Relaxed structures: amorphous Hf58La42 oxynitride with 9% N

A learned potential made each cell by melting and quenching, and DFT then relaxed it at 0 K.

A cell of the glass, with its volume free (Hf22La16N6O59), relaxed in r2SCAN+rVV10:
103
Lattice="11.3511 0 0 0 11.3511 0 0 0 11.3511" pbc="T T T"
O 10.678 1.789 0.165
O 4.151 9.334 0.175
Hf 3.077 2.241 0.37
Hf 8.855 9.007 0.383
Hf 5.298 7.584 0.516
La 8.307 1.941 0.611
O 3.9 0.473 0.781
Hf 0.024 3.723 0.931
Hf 5.658 4.29 1.142
O 4.105 5.785 1.146
O 10.601 9.685 1.074
O 9.507 7.115 1.188
O 6.747 6.175 1.338
O 1.15 5.59 1.449
N 9.486 3.946 1.614
O 1.475 2.282 1.688
La 11.346 0.272 2.027
O 4.129 3.164 2.011
La 0.384 7.768 2.044
Hf 3.964 10.254 2.053
O 6.745 3.02 2.29
O 5.986 11.031 2.333
O 4.8 8.264 2.44
O 7.992 8.873 2.369
N 1.89 9.798 2.466
O 8.945 0.591 2.597
Hf 8.25 6.939 2.79
La 2.638 4.686 3.054
Hf 7.483 10.552 3.579
La 5.09 1.76 3.821
La 8.59 2.908 3.796
O 0.255 3.785 3.853
O 3.677 11.251 3.859
N 9.916 6.962 3.997
O 1.297 6.381 4.154
O 6.869 6.524 4.221
Hf 5.146 7.553 4.324
Hf 2.028 10.265 4.416
O 0.388 0.233 4.457
O 4.194 5.744 4.58
O 7.232 0.881 4.7
O 3.168 3.044 4.657
O 6.182 9.343 4.738
Hf 10.939 5.329 4.942
O 3.313 8.555 4.916
O 9.227 9.964 4.91
O 5.906 3.509 5.448
La 1.137 2.274 5.453
O 9.055 4.595 5.478
O 0.746 9.007 5.503
Hf 9.985 8.201 5.645
O 9.637 2.004 5.85
Hf 2.023 7.23 5.823
Hf 10.068 0.108 6.031
Hf 4.11 4.086 6.161
O 4.786 0.77 6.415
O 0.025 6.737 6.44
La 7.065 5.616 6.507
O 2.522 10.951 6.522
O 0.11 4.075 6.635
O 2.746 5.57 6.683
O 5.184 7.319 6.733
O 8.403 7.616 6.659
La 4.71 9.722 6.692
La 6.924 1.207 7.074
O 2.768 2.742 7.212
O 0.243 0.387 7.302
Hf 9.565 3.663 7.417
Hf 1.124 9.82 7.518
O 10.541 9.111 7.56
O 8.909 11.283 7.626
O 7.571 3.395 7.871
N 2.441 8.191 7.851
Hf 3.412 0.981 8.024
N 5.077 4.721 8.019
Hf 3.911 6.428 8.228
O 6.373 10.398 8.21
O 9.41 5.408 8.395
La 8.209 9.099 8.435
O 5.067 1.678 8.792
O 10.432 2.528 8.762
La 1.252 3.527 8.942
La 11.255 6.899 8.883
O 3.798 10.503 9.012
O 2.085 5.705 9.176
Hf 6.034 3.337 9.37
O 1.079 10.035 9.513
La 10.541 0.368 9.568
O 2.384 1.605 9.77
O 7.157 1.624 10.045
Hf 2.808 8.943 9.982
O 9.451 7.919 10.084
N 4.124 7.143 10.162
La 5.803 11.036 10.392
O 11.04 4.84 10.589
O 8.611 10.676 10.609
O 4.676 3.36 10.924
La 8.865 5.534 10.934
O 7.05 4.132 10.957
O 6.827 8.604 11.026
O 2.061 3.92 11.128
O 1.485 7.692 11.052
Hf 2.489 5.912 11.157

A cell of the glass, with its volume free (Hf22La16N6O59), relaxed in r2SCAN+rVV10:
103
Lattice="11.4063 0 0 0 11.4063 0 0 0 11.4063" pbc="T T T"
O 7.418 9.259 0.085
O 1.849 9.991 0.056
O 9.133 6.604 0.152
O 0.281 7.828 0.293
O 2.265 2.301 0.389
La 11.226 5.489 0.353
La 4.55 5.627 0.677
Hf 2.517 0.366 0.807
O 4.256 8.36 0.764
O 2.211 5.564 0.855
La 9.968 1.523 1.032
La 5.994 1.478 1.159
O 6.472 6.936 1.324
La 9.64 8.58 1.29
La 7.896 4.869 1.396
La 2.121 7.953 1.65
Hf 6.118 8.822 1.67
O 0.737 0.704 1.972
O 4.662 3.567 2.037
O 8.019 2.439 2.205
O 11.271 4.114 2.292
O 9.573 10.844 2.254
La 1.963 3.176 2.539
O 3.217 0.456 2.685
O 6.62 10.998 2.712
O 9.102 6.206 2.92
O 0.134 6.907 2.877
O 7.851 8.747 2.869
O 4.493 5.987 3.223
O 1.249 9.341 3.41
O 5.072 8.846 3.515
O 6.993 4.564 3.704
Hf 8.421 10.674 3.75
Hf 1.239 11.363 3.827
Hf 5.037 4.088 3.92
Hf 10.512 5.135 3.959
Hf 7.856 2.782 4.21
O 5.765 2.117 4.269
Hf 8.349 7.372 4.391
La 4.915 11.141 4.363
O 1.054 1.935 4.471
Hf 0.821 7.726 4.547
N 9.814 3.345 4.567
O 3.156 3.623 4.658
Hf 4.824 7.278 4.763
O 2.736 7.376 4.841
O 10.861 11.251 4.782
O 8.504 0.949 5.024
O 8.981 9.186 5.047
O 0.756 5.601 5.119
O 2.685 11.05 5.347
O 6.77 6.855 5.406
Hf 10.663 1.732 5.508
N 9.511 6.283 5.666
Hf 2.595 5.217 5.907
O 4.593 5.477 5.881
O 7.394 3.473 6.17
O 0.304 8.293 6.347
O 6.293 10.71 6.25
La 2.829 1.852 6.51
Hf 7.798 5.303 6.688
O 4.702 8.247 6.668
O 0.696 1.211 6.929
La 2.404 9.227 7.158
La 9.762 9.285 7.231
La 7.399 1.346 7.291
O 2.001 3.902 7.257
O 2.518 6.551 7.449
O 9.925 2.272 7.534
La 11.286 6.025 7.607
O 5.175 2.262 7.936
Hf 5.828 9.573 7.893
N 6.378 5.633 8.127
Hf 4.53 6.546 8.159
O 9.127 5.166 8.252
O 0.435 10.304 8.435
O 9.227 11.319 8.406
Hf 11.072 0.767 8.542
N 4.023 10.408 8.507
O 7.765 9.004 8.56
O 2.653 1.497 8.938
O 10.662 7.809 8.938
O 7.702 2.917 9.11
O 6.479 11.302 9.062
Hf 5.905 3.828 9.256
Hf 4.537 0.84 9.422
Hf 9.633 3.474 9.352
N 5.188 8.006 9.423
O 2.221 8.398 9.444
O 0.056 4.601 9.523
O 4.077 5.011 9.501
La 2.208 3.557 9.77
La 7.493 7.028 9.942
O 10.937 1.898 10.129
Hf 0.387 9.046 10.084
Hf 8.149 10.629 10.15
Hf 3.789 9.337 10.332
O 5.082 2.497 10.605
O 10.086 10.079 10.759
O 6.525 4.895 10.905
O 7.995 0.766 11.339
O 9.455 3.755 11.333
N 4.34 11.258 11.289

A cell of the glass, with its volume free (Hf21La15N5O57), relaxed in r2SCAN+rVV10:
98
Lattice="11.1628 0 0 0 11.1628 0 0 0 11.1628" pbc="T T T"
O 3.467 6.092 0.131
O 3.721 3.364 0.238
O 7.417 10.13 0.381
O 1.753 8.536 0.471
Hf 0.737 6.66 0.6
O 10.367 8.063 0.57
O 10.405 2.462 0.925
La 8.376 1.223 0.974
Hf 0.197 9.784 1.202
O 4.947 10.333 1.201
O 6.005 2.455 1.262
Hf 8.349 5.976 1.304
O 5.407 7.575 1.34
La 3.643 1.273 1.542
Hf 3.173 4.769 1.703
O 1.913 10.879 1.775
O 10.271 5.774 1.868
Hf 6.638 9.289 2.139
O 1.905 6.292 2.245
O 7.986 7.737 2.275
La 3.304 8.587 2.345
O 2.208 3.205 2.373
O 7.096 4.959 2.396
O 10.489 11.133 2.691
La 0.009 3.267 3.015
O 0.652 8.851 2.975
Hf 6.358 3.166 3.142
O 8.132 2.29 3.157
O 4.42 4.927 3.212
O 7.397 10.671 3.377
O 4.73 1.861 3.58
O 5.397 8.828 3.689
Hf 1.095 10.97 3.715
La 10.532 7.11 3.879
La 6.023 6.534 4.071
N 1.304 1.639 4.413
O 0.407 5.104 4.379
O 3.123 10.591 4.385
O 2.821 7.747 4.597
La 9.179 0.597 4.706
O 8.209 6.517 4.811
Hf 3.315 1.583 5.042
O 6.586 4.032 5.013
La 2.545 5.491 5.076
O 10.072 2.757 5.321
La 5.965 10.487 5.398
O 0.635 10.08 5.492
Hf 2.494 9.188 5.849
O 9.278 9.326 5.796
O 3.168 3.397 5.865
La 8.702 4.347 5.966
O 4.763 6.138 6.243
O 10.16 6.377 6.233
O 7.659 0.886 6.333
O 4.924 1.282 6.283
O 6.607 8.408 6.283
Hf 8.446 7.618 6.505
La 0.807 2.571 6.746
O 2.43 0.793 6.885
La 5.282 3.867 6.974
O 1.153 8.166 7.159
N 3.963 9.298 7.204
Hf 10.739 9.721 7.202
O 10.648 0.64 7.278
O 1.44 5.049 7.396
Hf 5.183 7.722 7.58
O 7.487 6.215 7.703
Hf 0.063 6.393 7.941
O 7.496 3.303 8.022
Hf 4.042 0.707 8.075
O 9.753 8.045 8.138
Hf 7.681 1.123 8.322
O 6.005 11.069 8.301
O 8.926 10.678 8.677
N 4.254 2.581 8.792
O 9.967 4.926 8.755
O 3.942 6.716 8.877
O 0.566 10.061 9.022
O 0.629 2.373 9.305
Hf 7.824 5.001 9.293
Hf 10.691 0.634 9.357
La 2.49 8.741 9.357
La 2.743 4.691 9.466
N 5.783 8.501 9.565
O 9.182 1.984 9.67
O 0.997 6.816 9.702
N 5.845 4.827 9.865
O 3.744 10.9 9.906
O 6.659 1.252 10.233
La 8.762 8.807 10.172
Hf 5.682 10.394 10.329
Hf 5.456 2.954 10.444
Hf 10.519 3.551 10.463
Hf 5.347 6.771 10.644
O 7.621 6.685 10.676
O 8.701 4.381 11.068
O 10.171 10.849 11.12
O 0.919 4.673 11.161

A cell of the glass, with its volume free (Hf22La16N6O59), relaxed in r2SCAN+rVV10:
103
Lattice="11.4638 0 0 0 11.4638 0 0 0 11.4638" pbc="T T T"
O 0.778 1.095 0.037
Hf 6.677 2.874 0.08
O 7.137 6.897 0.183
O 10.263 7.744 0.185
Hf 6.389 11.18 0.304
O 1.752 3.654 0.507
O 4.82 3.422 0.657
La 9.142 5.773 0.771
O 4.309 11.036 0.826
O 10.659 3.801 0.885
O 11.358 10.411 1.138
O 7.928 9.944 1.184
Hf 0.194 8.362 1.416
O 7.495 4.058 1.485
O 1.03 6.461 1.643
O 6.876 1.248 1.694
O 3.803 8.668 1.705
O 9.854 0.991 1.755
La 6.269 8.212 1.967
Hf 0.415 0.893 2.112
O 2.441 0.808 2.239
Hf 0.797 4.365 2.193
Hf 9.491 10.514 2.293
Hf 3.458 10.507 2.666
La 9.079 2.919 2.759
La 5.04 4.064 2.784
O 8.156 6.952 2.878
O 10.308 8.728 2.864
O 2.632 4.461 3.114
La 2.928 6.92 3.126
O 0.482 2.569 3.242
O 1.765 9.285 3.197
O 5.322 6.415 3.278
N 5.421 10.236 3.366
O 10.671 4.942 3.462
Hf 6.395 0.457 3.674
O 11.244 11.195 3.688
O 8.332 11.151 3.778
O 5.055 1.969 3.894
O 6.917 4.224 4.251
Hf 7.189 6.2 4.393
O 3.031 11.183 4.598
La 2.666 2.067 4.697
La 10.58 7.208 4.671
O 1.546 6.9 4.812
O 9.178 2.45 5.035
Hf 1.186 10.263 5.005
La 9.571 0.279 5.657
O 6.442 0.361 5.734
O 8.799 6.092 5.664
La 10.849 3.91 5.774
N 6.445 7.564 5.786
La 5.212 9.55 5.76
O 3.983 3.605 5.911
O 0.608 0.595 6.009
N 11.21 9.185 6.044
La 6.272 2.972 6.067
O 2.677 9.285 6.415
O 1.482 3.014 6.716
O 11.426 5.958 6.753
La 2.03 7.05 6.999
Hf 7.509 6.805 7.335
O 7.13 4.794 7.429
O 3.067 0.697 7.593
O 9.349 10.807 7.722
Hf 1.173 1.333 7.906
O 8.051 1.858 7.949
Hf 3.28 3.561 7.877
O 9.929 4.126 7.896
Hf 10.745 9.298 7.977
O 4.961 10.134 7.953
O 9.289 7.765 8.095
O 5.074 2.814 8.22
Hf 2.994 10.182 8.23
La 5.909 0.661 8.423
O 3.104 5.441 8.492
O 0.896 10.648 8.512
Hf 10.532 6.01 8.59
O 0.408 7.639 8.804
Hf 8.189 3.809 8.871
N 6.529 7.443 8.964
O 10.993 1.648 9.179
O 3.112 8.426 9.273
Hf 9.122 0.641 9.352
N 2.062 2.631 9.376
O 8.928 5.555 9.79
O 0.236 5.025 9.908
O 10.304 10.337 10.026
O 6.552 4.336 10.143
N 7.524 11.106 10.055
O 2.815 10.882 10.24
Hf 5.836 6.241 10.316
La 8.15 8.759 10.252
O 8.46 2.447 10.454
Hf 0.383 3.089 10.547
La 2.022 6.448 10.453
O 5.584 1.305 10.708
Hf 0.724 10.677 10.686
O 4.167 6.931 11.247
Hf 3.785 9.161 11.158
O 5.792 9.265 11.206
La 3.303 1.74 11.413
O 1.584 8.883 11.436

A cell of the glass, with its volume free (Hf22La16N6O59), relaxed in r2SCAN+rVV10:
103
Lattice="11.3457 0 0 0 11.3457 0 0 0 11.3457" pbc="T T T"
La 10.823 0.027 0.09
La 10.965 4.691 0.279
O 6.516 6.716 0.329
O 7.304 9.547 0.326
O 0.364 2.324 0.588
O 10.424 8.748 0.741
O 4.156 9.369 0.793
Hf 2.246 2.71 1.044
O 3.513 1.076 1.081
Hf 5.164 5.253 1.052
Hf 2.218 6.648 1.144
Hf 2.606 10.539 1.287
O 6.631 1.654 1.38
O 1.82 4.654 1.456
La 8.332 7.662 1.531
Hf 7.667 11.17 1.612
O 4.215 3.565 1.652
Hf 8.209 3.006 1.933
O 6.896 4.656 1.913
O 2.006 8.52 1.91
O 9.22 1.179 2.004
O 0.607 10.653 2.021
O 9.655 4.571 2.322
O 0.411 6.571 2.274
N 3.957 6.264 2.402
Hf 0.047 8.581 2.569
O 8.95 9.93 2.786
La 4.706 8.657 3.026
O 6.35 10.732 3.053
La 4.872 1.423 3.178
O 2.299 2.613 3.178
O 3.371 10.707 3.202
O 6.822 7.627 3.338
Hf 3.204 4.596 3.404
O 9.791 7.425 3.553
La 10.571 0.268 3.786
O 7.56 2.823 3.805
Hf 10.57 5.557 3.855
O 10.581 2.61 4.215
La 6.75 5.172 4.212
O 4.723 3.666 4.331
O 1.261 4.771 4.271
O 0.542 9.193 4.477
La 7.757 9.177 4.773
Hf 1.086 2.724 4.979
O 1.153 0.773 5.059
O 3.615 6.061 5.103
O 9.108 4.978 5.197
O 5.029 9.366 5.377
La 2.578 10.482 5.441
O 4.442 1.135 5.621
O 9.229 0.256 5.733
La 8.751 2.618 5.726
O 0.065 6.331 5.686
Hf 2.024 5.609 6.134
O 6.757 6.668 6.142
O 6.561 3.662 6.195
Hf 11.33 8.283 6.297
Hf 4.532 3.012 6.404
N 2.505 3.508 6.366
O 9.469 9.007 6.373
O 11.246 3.138 6.802
O 2.062 7.704 6.777
La 4.723 7.734 6.886
O 0.492 10.131 7.157
Hf 6.688 5.22 7.492
O 4.685 4.913 7.616
La 10.247 5.26 7.615
Hf 9.823 10.722 7.567
La 5.31 11.299 7.593
O 3.25 10.159 7.863
O 8.074 0.431 8.185
O 5.06 2.191 8.197
N 11.014 7.319 8.205
O 2.228 1.365 8.343
Hf 1.396 3.144 8.279
N 1.915 5.258 8.316
O 6.321 9.276 8.462
N 8.214 4.377 8.574
Hf 1.669 7.319 8.849
Hf 1.595 10.906 8.823
O 10.939 0.559 8.92
O 3.716 7.245 8.951
O 6.439 6.46 9.063
N 9.391 9.576 9.289
La 9.147 2.287 9.439
O 11.064 3.706 9.408
Hf 3.753 5.07 9.418
Hf 7.601 10.434 9.75
O 0.989 9.056 9.759
O 5.695 11.31 9.971
Hf 10.47 8.108 10.078
O 2.85 3.398 10.303
Hf 7.57 5.316 10.358
La 5.262 8.317 10.414
O 5.611 4.328 10.514
La 5.041 1.96 10.666
O 9.253 6.471 10.737
O 0.984 6.644 10.794
O 1.789 11.214 10.852
O 8.461 0.511 10.959
O 3.739 6.168 11.138
O 8.574 3.667 11.268

A cell of the glass, with its volume free (Hf22La16N6O59), relaxed in r2SCAN+rVV10:
103
Lattice="11.368 0 0 0 11.368 0 0 0 11.368" pbc="T T T"
Hf 8.808 3.95 0.197
N 7.239 5.329 0.4
La 6.889 1.043 0.6
Hf 4.019 2.589 0.774
O 4.015 9.363 0.836
Hf 10.404 0.985 1.092
O 4.352 4.676 1.072
O 6.659 8.816 1.153
Hf 0.542 4.138 1.268
La 2.86 6.982 1.39
O 0.804 0.07 1.471
O 8.739 2.242 1.496
O 3.694 0.778 1.659
O 2.273 3.145 1.764
Hf 8.113 7.671 1.807
O 9.968 4.664 1.863
O 5.722 2.759 2.068
O 10.129 7.824 2.232
O 9.597 11.035 2.351
O 11.245 2.357 2.496
Hf 5.95 4.883 2.609
O 6.523 0.146 2.742
O 1.342 5.278 2.796
Hf 1.805 1.402 2.87
La 4.642 10.129 2.992
O 4.102 6.122 3.15
O 7.047 6.529 3.14
Hf 9.337 3.165 3.34
O 1.703 8.099 3.272
O 7.939 8.887 3.539
O 7.552 3.972 3.625
O 2.381 10.883 3.641
Hf 3.04 4.4 3.664
La 0.123 9.92 3.711
Hf 8.178 10.85 3.747
La 10.951 6.46 3.942
O 3.158 2.399 4.035
La 5.874 1.975 4.326
O 8.682 1.581 4.395
O 5.023 4.2 4.366
O 0.85 1.313 4.664
O 10.281 4.243 4.72
O 5.238 8.543 4.7
Hf 7.099 7.643 4.982
O 4.493 0.236 5.079
O 9.598 10.548 5.168
La 2.927 7.794 5.304
O 7.078 0.009 5.477
O 2.404 4.923 5.456
O 9.089 6.863 5.483
Hf 2.505 0.25 5.577
O 0.432 7.574 5.916
O 0.817 10.407 5.871
La 0.583 3.25 6.136
O 6.445 6.1 6.177
Hf 8.825 0.652 6.338
La 8.422 4.665 6.487
O 3.14 9.847 6.548
O 2.571 1.973 6.722
La 4.488 4.554 6.837
O 7.024 8.721 6.805
O 9.622 2.425 6.925
La 5.348 10.514 6.997
O 6.441 3.148 7.176
O 4.163 6.835 7.17
O 10.685 4.982 7.447
Hf 10.494 7.067 7.375
Hf 0.385 10.14 7.767
O 10.1 11.238 7.799
Hf 6.085 7.342 7.899
O 7.585 0.528 8.087
O 8.54 6.613 8.05
O 4.608 1.139 8.37
O 0.936 3.024 8.638
Hf 2.575 1.682 8.75
O 0.729 6.582 8.737
N 10.586 8.704 8.687
Hf 6.364 2.032 8.817
N 1.49 0.012 8.938
O 4.743 8.785 8.854
O 6.37 5.576 8.991
O 3.722 4.828 9.133
La 10.172 1.792 9.155
La 2.929 7.161 9.194
La 8.549 9.895 9.307
Hf 0.26 4.793 9.462
O 6.989 8.111 9.617
Hf 8.06 6.378 10.036
O 8.105 2.599 10.093
N 9.763 5.193 10.228
O 6.312 10.759 10.448
N 5.452 2.807 10.588
Hf 5.217 4.905 10.552
O 2.783 1.804 10.726
O 9.565 0.149 10.83
O 4.577 6.947 10.926
O 1.796 8.523 10.929
Hf 5.51 8.925 10.874
La 11.122 7.599 11.058
N 1.181 5.472 11.234
O 8.85 7.856 11.223
O 10.884 2.82 11.252
La 2.405 10.806 11.253
